Relaxed structures from a DFT study of a regular Si-Si bond near the interface of SiO2 on Si0.75Ge0.25(001) strained to Si

They can include metastable forms and reference structures, such as a clean host or a free molecule. Learned potentials proposed many of the starting structures, and made any amorphous part.

A periodic cell (Ge20H6O69Si113), relaxed in r2SCAN:
208
Lattice="10.8886 0 0 0 10.8886 0 0.5327 0.1803 30.2467" pbc="T T T"
O 2.821 8.215 0.136
O 8.335 2.729 0.232
Si 4.409 4.118 0.633
Si 1.662 7.119 0.573
Si 3.943 9.335 0.614
Si 1.289 1.301 0.701
Si 7.262 1.582 0.746
Si 7.458 7.395 0.744
Si 9.152 9.113 0.734
Si 9.446 3.801 0.823
Si 2.816 5.431 1.823
Si 0.107 8.219 1.95
Si 5.588 8.223 1.926
Si 2.84 0.061 1.951
Si 5.697 2.782 2.043
Si 8.327 5.545 1.953
Si 8.303 10.868 2.073
Si 0.056 2.635 2.161
Si 4.208 6.793 3.234
Si 4.226 1.422 3.308
Si 1.507 4.097 3.301
Si 1.482 9.575 3.319
Si 7.008 4.171 3.38
Si 9.71 6.826 3.357
Si 6.862 9.575 3.386
Si 9.62 1.301 3.495
Si 2.881 8.194 4.63
Si 2.886 2.784 4.684
Ge 0.149 5.435 4.743
Ge 5.539 5.469 4.718
Si 8.312 8.216 4.685
Ge 5.52 0.044 4.77
Si 8.321 2.779 4.759
Ge 0.135 10.846 4.808
Ge 1.526 1.42 6.116
Si 4.197 4.102 6.131
Ge 1.545 6.862 6.108
Ge 6.954 6.868 6.106
Si 4.166 9.521 6.116
Ge 6.94 1.436 6.155
Si 9.668 4.085 6.158
Si 9.627 9.51 6.165
Si 0.138 2.748 7.525
Si 5.555 2.785 7.523
Si 2.879 5.473 7.516
Si 8.308 5.468 7.486
Si 5.564 8.217 7.496
Si 11.019 8.189 7.507
Si 2.847 10.898 7.495
Si 8.31 10.916 7.52
Si 4.183 1.402 8.83
Si 9.651 6.834 8.845
Si 9.654 1.402 8.892
Si 1.513 4.098 8.86
Si 6.952 4.128 8.863
Si 4.226 6.854 8.876
Si 1.499 9.541 8.869
Si 6.94 9.556 8.86
Si 2.882 2.765 10.229
Si 8.313 2.804 10.24
Ge 11.002 5.449 10.222
Si 2.889 8.224 10.245
Si 8.306 8.191 10.212
Ge 5.53 10.925 10.207
Ge 5.581 5.471 10.275
Ge 10.999 10.875 10.271
Ge 1.539 1.396 11.639
Ge 6.885 1.462 11.599
Ge 1.53 6.819 11.617
Si 9.613 9.494 11.646
Si 4.207 4.094 11.657
Si 9.639 4.145 11.665
Ge 6.978 6.864 11.696
Si 4.223 9.573 11.658
Si 8.213 10.911 12.902
Si 11.042 2.799 12.955
Si 2.911 5.467 13.033
Si 11.013 8.138 12.994
Si 5.594 8.261 13.048
Si 5.56 2.813 13.083
Si 8.328 5.489 13.124
Si 2.918 10.936 13.057
Si 9.592 1.415 14.133
Si 1.521 9.503 14.281
Si 1.537 4.084 14.351
Si 4.253 6.884 14.38
Si 6.949 9.623 14.423
Si 4.242 1.429 14.465
Si 6.917 4.165 14.487
Si 9.71 6.842 14.501
Si 10.436 10.367 15.066
Si 8.263 2.612 15.648
Si 2.763 8.131 15.709
Si 8.595 8.546 15.746
Si 2.833 2.746 15.815
Ge 11.025 5.317 15.827
Ge 5.637 5.657 15.899
Ge 5.525 10.891 15.896
O 1.854 1.679 16.68
O 10.613 10.862 16.831
Si 9.967 3.467 16.954
Si 3.981 4.454 17.12
Si 1.686 6.555 17.116
Si 3.936 9.554 17.114
Si 7.168 1.182 17.171
Si 0.377 1.529 17.325
Ge 7.005 7.229 17.402
Si 9.315 9.876 17.494
O 2.832 5.511 17.661
H 3.003 10.476 17.822
O 8.227 0.121 17.88
H 9.6 3.811 18.346
O 6.639 2.095 18.401
O 4.806 3.964 18.437
O 0.982 7.301 18.39
Si 5.356 8.497 18.604
O 9.885 9.059 18.765
O 0.406 1.2 18.891
Si 6.184 3.465 19.122
O 7.414 4.525 19.108
O 9.543 6.41 19.222
Si 10.579 7.657 19.29
Si 7.925 6.07 19.365
O 5.928 9.801 19.462
O 4.717 7.491 19.751
Si 10.942 1.164 20.459
O 5.798 3.142 20.642
O 9.339 1.059 20.734
O 11.082 8.031 20.783
O 4.699 0.772 21.027
O 7.72 6.324 20.979
Si 5.64 10.353 20.962
O 0.626 2.529 21.062
O 0.73 10.697 21.052
O 3.228 2.888 21.299
Si 4.526 7.632 21.359
Si 4.714 2.318 21.506
O 7.055 10.768 21.604
O 1.578 4.904 21.69
O 3.006 7.217 21.725
Si 10.968 9.362 21.711
O 4.882 9.164 21.771
Si 8.602 0.162 21.881
Si 1.774 3.289 21.894
O 9.387 9.637 21.964
O 5.489 6.645 22.193
Si 6.991 6.102 22.41
Si 2.331 6.025 22.582
O 6.989 4.543 22.872
O 5.229 2.502 23.032
O 0.832 9.111 23.109
O 8.739 0.945 23.279
O 1.561 2.798 23.413
O 3.501 5.213 23.355
O 7.654 6.967 23.613
O 1.366 6.628 23.722
Si 6.224 3.492 23.849
H 2.025 3.234 24.135
Si 0.663 7.981 24.251
O 10.004 7.66 24.463
Si 8.111 1.203 24.736
O 7.241 2.565 24.693
O 5.366 4.356 24.918
Si 3.947 5.115 24.895
Si 8.554 7.194 24.936
O 7.201 10.803 25.153
O 2.774 4.212 25.565
O 4.065 6.579 25.555
O 1.294 8.497 25.627
O 9.352 1.426 25.748
O 8.669 5.789 25.75
O 7.977 8.367 25.905
O 5.456 8.833 25.943
H 2.775 10.525 25.987
Si 6.901 9.556 26.153
O 0.77 2.709 26.401
Si 4.565 7.667 26.65
Si 2.134 9.399 26.674
Si 10.17 2.238 26.873
Si 2.049 3.579 26.863
O 9.354 3.602 27.215
Si 8.965 5.179 27.221
O 3.278 8.407 27.297
O 3.125 2.621 27.586
O 5.293 4.168 27.657
O 6.944 10.186 27.652
O 1.653 4.804 27.827
O 5.434 6.844 27.753
O 1.137 9.984 27.808
O 10.193 6.034 27.881
O 5.39 1.461 27.952
O 10.367 1.2 28.107
O 7.619 5.35 28.094
Si 4.582 2.828 28.25
Si 6.033 5.454 28.337
Si 6.169 0.249 28.708
Si 0.583 5.562 28.768
Si 11.038 10.782 28.808
O 9.926 9.754 29.399
O 1.371 6.779 29.484
O 5.11 10.22 29.521
H 7.71 7.345 29.554
O 7.234 0.959 29.686
O 4.436 3.118 29.84
O 10.913 4.497 29.837
H 2.335 2.417 29.944
O 5.759 5.385 29.939
O 0.951 0.358 30.128

A periodic cell (Ge20H6O69Si113, charge +2), relaxed in r2SCAN:
208
Lattice="10.8886 0 0 0 10.8886 0 0.5327 0.1803 30.2467" pbc="T T T"
O 2.819 8.214 0.143
O 8.341 2.722 0.241
Si 4.409 4.117 0.619
Si 1.657 7.119 0.559
Si 3.946 9.334 0.598
Si 1.283 1.292 0.685
Si 7.264 1.577 0.737
Si 7.453 7.385 0.728
Si 9.144 9.107 0.714
Si 9.453 3.799 0.81
Si 2.816 5.429 1.821
Si 2.838 0.058 1.944
Si 8.323 5.539 1.948
Si 0.099 8.218 1.945
Si 5.589 8.216 1.918
Si 5.693 2.778 2.04
Si 8.307 10.858 2.076
Si 0.068 2.635 2.156
Si 4.206 6.791 3.222
Si 4.224 1.417 3.297
Si 1.508 4.096 3.294
Si 9.706 6.823 3.347
Si 1.478 9.572 3.305
Si 7.006 4.166 3.369
Si 6.859 9.567 3.378
Si 9.623 1.303 3.48
Si 2.877 8.189 4.627
Si 2.884 2.778 4.683
Ge 0.145 5.432 4.737
Ge 5.536 5.468 4.715
Si 8.306 8.206 4.685
Ge 5.516 0.039 4.765
Si 8.319 2.775 4.759
Ge 0.135 10.839 4.809
Ge 1.527 1.412 6.111
Ge 6.937 1.426 6.144
Si 4.195 4.098 6.121
Si 9.669 4.081 6.149
Ge 1.541 6.853 6.097
Ge 6.952 6.857 6.105
Si 4.163 9.516 6.106
Si 9.617 9.504 6.157
Si 0.136 2.74 7.519
Si 5.553 2.779 7.517
Si 2.874 5.467 7.512
Si 8.307 5.453 7.491
Si 5.555 8.209 7.493
Si 11.015 8.179 7.499
Si 2.851 10.888 7.502
Si 8.3 10.909 7.521
Si 4.186 1.402 8.83
Si 9.648 6.83 8.839
Si 9.646 1.398 8.881
Si 1.509 4.088 8.853
Si 6.944 4.114 8.861
Si 4.216 6.85 8.869
Si 1.489 9.532 8.858
Si 6.925 9.548 8.858
Si 2.881 2.761 10.228
Si 8.305 2.786 10.244
Ge 11.001 5.44 10.215
Si 2.873 8.216 10.242
Si 8.293 8.181 10.204
Ge 5.528 10.925 10.226
Ge 5.573 5.465 10.267
Ge 10.99 10.87 10.258
Ge 1.531 1.381 11.623
Ge 6.902 1.44 11.625
Ge 1.532 6.799 11.617
Si 9.612 9.478 11.628
Si 4.215 4.081 11.652
Si 9.633 4.136 11.654
Ge 6.971 6.854 11.684
Si 4.204 9.56 11.652
Si 11.053 2.8 12.934
Si 8.226 10.858 12.934
Si 2.92 5.454 13.033
Si 10.981 8.101 12.973
Si 5.583 8.252 13.028
Si 5.562 2.799 13.085
Si 8.319 5.478 13.11
Si 2.893 10.93 13.059
Si 9.566 1.442 14.134
Si 1.53 4.086 14.345
Si 1.517 9.424 14.263
Si 4.253 6.887 14.369
Si 6.917 9.593 14.436
Si 4.228 1.422 14.457
Si 6.924 4.158 14.479
Si 9.683 6.826 14.501
Si 10.635 10.579 15.13
Si 8.264 2.632 15.678
Si 2.776 8.113 15.731
Si 2.844 2.764 15.798
Ge 11.034 5.332 15.828
Si 8.401 8.365 15.81
Ge 5.647 5.661 15.88
Ge 5.513 10.902 15.897
O 1.862 1.719 16.686
O 10.676 10.923 16.861
Si 9.969 3.509 16.976
Si 4.012 4.438 17.117
Si 1.713 6.53 17.132
Si 3.914 9.584 17.111
Si 7.172 1.173 17.172
Si 0.412 1.615 17.395
Si 9.351 9.858 17.385
Ge 6.936 7.2 17.478
O 2.86 5.483 17.659
H 2.963 10.499 17.8
O 8.241 10.954 17.784
O 6.7 2.058 18.44
O 4.852 3.913 18.398
H 9.596 3.857 18.363
O 1.028 7.259 18.414
Si 5.323 8.568 18.629
O 9.931 9.012 18.618
O 0.441 1.263 18.939
Si 6.212 3.434 19.137
O 7.425 4.519 19.094
O 9.558 6.404 19.184
Si 10.603 7.65 19.265
Si 7.964 6.039 19.39
O 5.909 9.864 19.459
O 4.744 7.513 19.746
Si 10.939 1.201 20.507
O 5.8 3.149 20.648
O 9.33 1.085 20.731
O 11.055 8.069 20.749
O 4.671 0.8 21.041
O 7.74 6.321 20.975
Si 5.625 10.395 20.981
O 0.61 2.562 21.116
O 0.717 10.717 21.061
O 3.222 2.93 21.29
Si 4.537 7.646 21.366
Si 4.698 2.347 21.523
O 7.042 10.813 21.601
O 1.573 4.932 21.722
O 3.019 7.223 21.71
Si 10.946 9.381 21.711
O 4.883 9.183 21.763
Si 8.592 0.188 21.884
Si 1.779 3.32 21.928
O 9.361 9.651 21.936
O 5.515 6.665 22.178
Si 7.007 6.108 22.421
Si 2.349 6.046 22.602
O 6.996 4.549 22.868
O 5.218 2.53 23.042
O 0.809 9.116 23.099
O 8.75 0.955 23.282
O 1.603 2.807 23.439
O 3.527 5.234 23.358
O 7.683 6.978 23.603
O 1.408 6.666 23.748
Si 6.231 3.506 23.86
H 2.068 3.241 24.163
Si 0.674 8.005 24.265
O 10.025 7.65 24.486
Si 8.116 1.208 24.741
O 7.246 2.571 24.691
O 5.385 4.38 24.928
Si 3.96 5.128 24.905
Si 8.567 7.197 24.944
O 7.204 10.807 25.147
O 2.788 4.214 25.564
O 4.065 6.588 25.569
O 1.303 8.56 25.625
O 9.354 1.426 25.756
O 8.658 5.788 25.752
O 7.982 8.372 25.902
O 5.46 8.839 25.944
H 2.805 10.567 26.031
Si 6.906 9.56 26.146
O 0.771 2.716 26.399
Si 4.569 7.678 26.658
Si 2.153 9.43 26.689
Si 10.173 2.243 26.874
Si 2.053 3.581 26.856
O 9.354 3.603 27.223
Si 8.96 5.179 27.22
O 3.283 8.42 27.308
O 3.124 2.62 27.586
O 6.952 10.189 27.648
O 5.289 4.175 27.662
O 1.659 4.806 27.825
O 5.436 6.856 27.765
O 1.154 9.995 27.836
O 10.189 6.036 27.88
O 5.397 1.469 27.956
O 10.372 1.21 28.116
O 7.621 5.351 28.104
Si 4.58 2.832 28.245
Si 6.034 5.462 28.335
Si 6.172 0.249 28.696
Si 0.584 5.564 28.753
Si 11.032 10.786 28.809
O 9.913 9.751 29.387
O 1.368 6.781 29.48
H 7.7 7.334 29.542
O 5.113 10.22 29.516
O 7.235 0.947 29.692
O 4.427 3.116 29.84
O 10.92 4.503 29.837
H 2.328 2.388 29.91
O 5.761 5.387 29.943
O 0.909 0.349 30.162

A periodic cell (Ge20H6O69Si113, charge +2), relaxed in r2SCAN:
208
Lattice="10.8886 0 0 0 10.8886 0 0.5327 0.1803 30.2467" pbc="T T T"
O 2.815 8.219 0.131
O 8.332 2.73 0.233
Si 4.407 4.127 0.63
Si 1.653 7.128 0.565
Si 3.941 9.339 0.595
Si 1.283 1.308 0.691
Si 7.26 1.583 0.744
Si 7.454 7.397 0.735
Si 9.146 9.117 0.728
Si 9.442 3.805 0.813
Si 2.81 5.438 1.816
Si 2.837 0.065 1.935
Si 8.322 5.548 1.943
Si 0.101 8.226 1.947
Si 5.583 8.226 1.912
Si 5.694 2.788 2.039
Si 8.304 10.87 2.073
Si 0.055 2.644 2.153
Si 4.205 6.799 3.224
Si 4.22 1.424 3.295
Si 1.503 4.102 3.292
Si 9.703 6.829 3.348
Si 1.481 9.583 3.311
Si 7.007 4.175 3.374
Si 6.855 9.574 3.375
Si 9.625 1.306 3.488
Si 2.878 8.198 4.617
Si 2.881 2.787 4.671
Si 8.321 2.782 4.748
Ge 0.14 5.436 4.731
Ge 5.535 5.472 4.709
Si 8.301 8.214 4.675
Ge 5.511 0.044 4.755
Ge 0.139 10.854 4.807
Ge 1.532 1.428 6.121
Ge 6.934 1.434 6.134
Si 4.19 4.102 6.115
Si 9.665 4.087 6.149
Ge 1.538 6.862 6.088
Ge 6.947 6.866 6.106
Si 4.161 9.523 6.106
Si 9.618 9.512 6.144
Si 0.133 2.757 7.524
Si 5.549 2.781 7.501
Si 2.868 5.471 7.494
Si 8.303 5.46 7.483
Si 5.55 8.217 7.492
Si 11.009 8.19 7.479
Si 2.857 10.9 7.496
Si 8.298 10.913 7.499
Si 4.206 1.4 8.835
Si 6.938 4.112 8.849
Si 9.649 6.842 8.827
Si 1.486 9.538 8.841
Si 9.639 1.397 8.87
Si 1.511 4.11 8.86
Si 4.204 6.847 8.861
Si 6.936 9.554 8.851
Si 2.89 2.765 10.21
Si 8.295 2.783 10.229
Ge 5.566 5.464 10.249
Ge 11.002 5.481 10.217
Si 2.858 8.219 10.224
Si 8.294 8.182 10.197
Ge 5.561 10.928 10.231
Ge 10.983 10.866 10.24
Ge 1.522 1.39 11.591
Si 4.206 4.091 11.642
Si 9.606 4.167 11.607
Si 4.213 9.549 11.615
Si 9.602 9.492 11.625
Ge 6.933 1.436 11.666
Ge 1.504 6.855 11.652
Ge 6.957 6.855 11.67
Si 11.021 2.827 12.861
Si 2.909 5.476 13.014
Si 5.57 8.243 13.015
Si 10.927 8.151 13.035
Si 2.891 10.903 12.999
Si 8.268 10.851 12.983
Si 5.549 2.803 13.079
Si 8.294 5.468 13.092
Si 9.663 1.441 14.139
Si 1.485 4.106 14.283
Si 1.553 9.421 14.295
Si 4.216 1.379 14.412
Si 4.258 6.86 14.37
Si 6.905 9.565 14.431
Si 6.932 4.121 14.48
Si 9.628 6.809 14.515
Si 0.431 0.267 15.268
Si 8.297 2.598 15.677
Si 2.757 2.71 15.669
Si 2.803 8.084 15.747
Ge 11.021 5.328 15.816
Si 8.284 8.259 15.835
Ge 5.598 5.574 15.881
Ge 5.502 10.892 15.877
O 1.443 1.459 16.25
O 10.549 10.933 16.836
Si 9.91 3.574 17.038
Si 3.929 4.35 17.127
Si 1.695 6.508 17.132
Si 3.903 9.596 17.11
Si 7.161 1.147 17.154
Si 9.28 9.793 17.323
Si 11.111 1.618 17.462
Ge 6.836 7.155 17.489
O 2.806 5.418 17.664
H 2.925 10.538 17.731
O 8.184 10.89 17.773
O 6.706 2.044 18.421
O 4.79 3.821 18.39
H 9.531 3.919 18.419
O 0.998 7.226 18.41
Si 5.267 8.564 18.649
O 9.915 8.997 18.57
O 0.569 1.227 18.945
Si 6.177 3.399 19.128
O 7.36 4.516 19.084
O 9.504 6.403 19.154
Si 10.563 7.637 19.242
Si 7.912 6.033 19.389
O 5.892 9.84 19.472
O 4.668 7.521 19.762
Si 10.992 1.167 20.522
O 5.792 3.108 20.641
O 9.377 1.058 20.694
O 11.017 8.054 20.725
O 7.724 6.306 20.976
Si 5.634 10.375 20.996
O 4.663 0.768 21.064
O 0.635 2.54 21.117
O 0.75 10.678 21.066
O 3.229 2.912 21.297
Si 4.514 7.637 21.391
Si 4.698 2.318 21.539
O 7.064 10.821 21.563
O 1.579 4.92 21.72
Si 10.948 9.349 21.712
O 2.997 7.234 21.758
O 4.915 9.16 21.794
Si 8.611 0.193 21.866
Si 1.792 3.313 21.941
O 9.372 9.654 21.941
O 5.491 6.623 22.157
Si 6.988 6.088 22.425
Si 2.337 6.031 22.627
O 6.991 4.527 22.861
O 5.224 2.509 23.051
O 0.817 9.066 23.089
O 8.753 0.982 23.251
O 1.606 2.8 23.448
O 3.521 5.217 23.368
O 7.643 6.967 23.608
O 1.378 6.622 23.77
Si 6.233 3.492 23.868
H 2.051 3.237 24.184
Si 0.651 7.973 24.273
O 9.991 7.643 24.449
Si 8.133 1.204 24.729
O 7.252 2.561 24.694
O 5.387 4.37 24.927
Si 3.962 5.121 24.917
Si 8.544 7.186 24.944
O 7.232 10.792 25.122
O 2.788 4.212 25.575
O 4.077 6.591 25.555
O 1.266 8.531 25.634
O 9.379 1.425 25.727
O 8.651 5.778 25.745
O 7.973 8.363 25.904
O 5.458 8.849 25.939
H 2.769 10.542 25.988
Si 6.908 9.564 26.144
O 0.771 2.726 26.407
Si 4.569 7.684 26.652
Si 2.131 9.417 26.68
Si 10.173 2.242 26.871
Si 2.053 3.586 26.875
O 9.338 3.594 27.209
Si 8.955 5.173 27.22
O 3.272 8.416 27.288
O 3.124 2.622 27.597
O 6.953 10.21 27.634
O 5.279 4.185 27.661
O 1.663 4.817 27.834
O 5.435 6.863 27.758
O 1.144 9.995 27.825
O 10.19 6.028 27.866
O 5.399 1.478 27.954
O 10.36 1.202 28.104
O 7.615 5.355 28.098
Si 4.581 2.838 28.254
Si 6.029 5.468 28.339
Si 6.171 0.257 28.699
Si 0.578 5.569 28.76
Si 11.03 10.788 28.81
O 9.917 9.756 29.397
O 1.353 6.79 29.486
H 7.707 7.347 29.546
O 5.111 10.218 29.504
O 7.232 0.949 29.696
O 4.436 3.122 29.847
O 10.908 4.503 29.831
H 2.329 2.416 29.928
O 5.756 5.398 29.944
O 0.923 0.366 30.144

A periodic cell (Ge20H6O69Si113, charge +2), relaxed in r2SCAN:
208
Lattice="10.8886 0 0 0 10.8886 0 0.5327 0.1803 30.2467" pbc="T T T"
O 2.831 8.234 0.112
O 8.353 2.747 0.229
Si 1.665 7.144 0.523
Si 4.427 4.137 0.612
Si 3.954 9.358 0.562
Si 1.287 1.309 0.652
Si 7.278 1.6 0.715
Si 7.471 7.397 0.704
Si 9.16 9.122 0.694
Si 9.466 3.819 0.801
Si 2.833 5.457 1.8
Si 2.852 0.082 1.916
Si 8.343 5.562 1.939
Si 0.123 8.246 1.928
Si 5.608 8.242 1.885
Si 5.718 2.802 2.031
Si 0.092 2.655 2.138
Si 8.335 10.884 2.05
Si 4.232 6.818 3.188
Si 4.248 1.434 3.265
Si 1.537 4.118 3.264
Si 9.74 6.843 3.321
Si 1.509 9.594 3.278
Si 6.889 9.589 3.34
Si 7.035 4.186 3.352
Si 9.653 1.321 3.454
Si 2.915 8.215 4.611
Ge 5.553 0.066 4.735
Si 2.92 2.804 4.658
Si 8.356 2.799 4.745
Ge 0.186 5.458 4.716
Ge 5.574 5.505 4.694
Si 8.348 8.239 4.657
Ge 0.172 10.866 4.789
Ge 1.569 1.438 6.079
Ge 6.976 1.442 6.116
Si 4.242 4.123 6.084
Si 9.719 4.105 6.119
Ge 1.585 6.873 6.072
Ge 7.002 6.891 6.068
Si 4.211 9.544 6.075
Si 9.667 9.525 6.128
Si 8.352 0.044 7.501
Si 0.191 2.773 7.505
Si 5.603 2.81 7.498
Si 2.93 5.49 7.494
Si 8.366 5.493 7.46
Si 0.181 8.205 7.486
Si 5.615 8.245 7.469
Si 2.904 10.923 7.474
Si 4.237 1.431 8.802
Si 9.705 1.423 8.845
Si 1.578 4.111 8.833
Si 7.009 4.154 8.812
Si 9.714 6.846 8.82
Si 4.293 6.872 8.825
Si 1.557 9.561 8.823
Si 6.988 9.574 8.837
Ge 5.597 0.08 10.205
Si 2.944 2.785 10.233
Si 8.38 2.842 10.203
Ge 0.195 5.472 10.22
Ge 5.641 5.487 10.247
Si 8.355 8.196 10.192
Si 2.97 8.254 10.2
Ge 11.059 10.902 10.231
Ge 1.591 1.402 11.608
Ge 6.95 1.54 11.565
Si 4.29 4.116 11.641
Si 9.714 4.152 11.636
Ge 1.662 6.834 11.567
Si 9.677 9.512 11.583
Si 4.286 9.596 11.622
Ge 7.041 6.855 11.668
Si 8.275 10.953 12.828
Si 11.105 8.138 12.897
Si 11.105 2.797 12.957
Si 3.015 5.494 13.041
Si 5.658 8.268 13.008
Si 2.959 10.941 13.038
Si 5.639 2.859 13.111
Si 8.394 5.473 13.107
Si 9.64 1.408 14.114
Si 1.558 9.489 14.235
Si 1.616 4.105 14.318
Si 7.021 9.658 14.312
Si 4.284 1.445 14.426
Si 9.824 6.84 14.383
Si 4.352 6.927 14.403
Si 7.037 4.168 14.551
Si 8.999 8.835 15.31
Si 10.658 10.551 15.263
Si 8.355 2.544 15.714
Si 2.791 8.134 15.701
Si 2.994 2.871 15.81
Ge 11.096 5.335 15.789
Ge 5.565 10.882 15.826
Ge 5.836 5.801 15.958
O 11.021 0.234 16.755
O 2.107 2.002 16.901
Si 10.066 3.502 16.941
Si 4.165 4.536 17.098
Si 1.754 6.531 17.123
Si 3.944 9.605 17.056
Si 7.218 1.02 17.185
Si 0.585 1.666 17.393
Si 8.471 9.021 17.529
O 2.962 5.534 17.629
H 3.013 10.597 17.656
O 8.048 10.605 17.751
Ge 6.855 7.241 17.861
H 9.641 3.918 18.29
O 6.749 1.947 18.433
O 4.942 3.882 18.364
O 0.983 7.163 18.403
O 9.701 8.718 18.559
Si 5.111 8.542 18.756
O 0.493 1.398 18.965
Si 6.234 3.304 19.156
O 7.456 4.374 19.236
Si 10.528 7.494 19.249
O 9.564 6.177 19.27
Si 7.966 5.898 19.531
O 5.74 9.817 19.583
O 4.314 7.619 19.839
Si 10.903 1.172 20.48
O 5.731 2.964 20.63
O 9.283 1.04 20.682
O 10.997 8.002 20.705
O 0.656 10.651 20.99
O 7.788 6.253 21.104
Si 5.541 10.332 21.115
O 4.535 0.693 21.217
O 0.521 2.474 21.26
O 3.15 2.896 21.295
Si 4.384 7.624 21.466
Si 4.605 2.272 21.56
Si 10.887 9.32 21.648
O 6.985 10.808 21.633
Si 8.556 0.157 21.848
O 1.494 4.869 21.815
O 2.892 7.234 21.925
O 4.888 9.095 21.944
O 9.305 9.609 21.895
Si 1.721 3.252 21.99
O 5.42 6.539 22.056
Si 6.907 6.053 22.451
Si 2.237 5.987 22.715
O 6.927 4.492 22.88
O 0.747 9.037 23.045
O 5.12 2.518 23.075
O 8.751 0.923 23.254
O 3.463 5.195 23.418
O 1.639 2.737 23.513
O 7.457 6.946 23.688
Si 6.172 3.455 23.873
O 1.267 6.576 23.86
H 2.151 3.18 24.197
Si 0.544 7.971 24.24
O 9.868 7.676 24.381
Si 8.111 1.175 24.706
O 7.199 2.509 24.677
Si 3.951 5.103 24.942
Si 8.461 7.177 24.936
O 5.369 4.346 24.964
O 7.222 10.759 25.126
O 2.793 4.192 25.619
O 4.076 6.578 25.572
O 1.125 8.551 25.622
O 9.338 1.432 25.733
O 8.655 5.767 25.728
H 2.718 10.513 25.895
O 7.917 8.319 25.96
O 5.412 8.876 25.973
Si 6.883 9.551 26.15
O 0.743 2.721 26.437
Si 2.063 9.416 26.613
Si 4.521 7.696 26.652
Si 10.134 2.248 26.866
Si 2.03 3.575 26.889
O 9.311 3.603 27.23
Si 8.932 5.181 27.205
O 3.192 8.41 27.244
O 3.092 2.614 27.64
O 6.954 10.218 27.638
O 5.234 4.217 27.672
O 1.65 4.823 27.836
O 5.377 6.898 27.794
O 1.139 10.044 27.793
O 5.406 1.511 27.94
O 10.16 6.037 27.879
O 10.313 1.218 28.118
O 7.582 5.385 28.07
Si 4.564 2.853 28.25
Si 6 5.5 28.325
Si 6.174 0.283 28.671
Si 0.568 5.589 28.74
Si 11.017 10.807 28.78
O 9.922 9.75 29.369
O 1.35 6.816 29.461
H 7.734 7.337 29.517
O 5.105 10.256 29.486
O 7.233 0.97 29.683
O 10.931 4.534 29.842
H 2.331 2.411 29.887
O 4.445 3.122 29.855
O 5.771 5.412 29.943
O 0.904 0.372 30.134
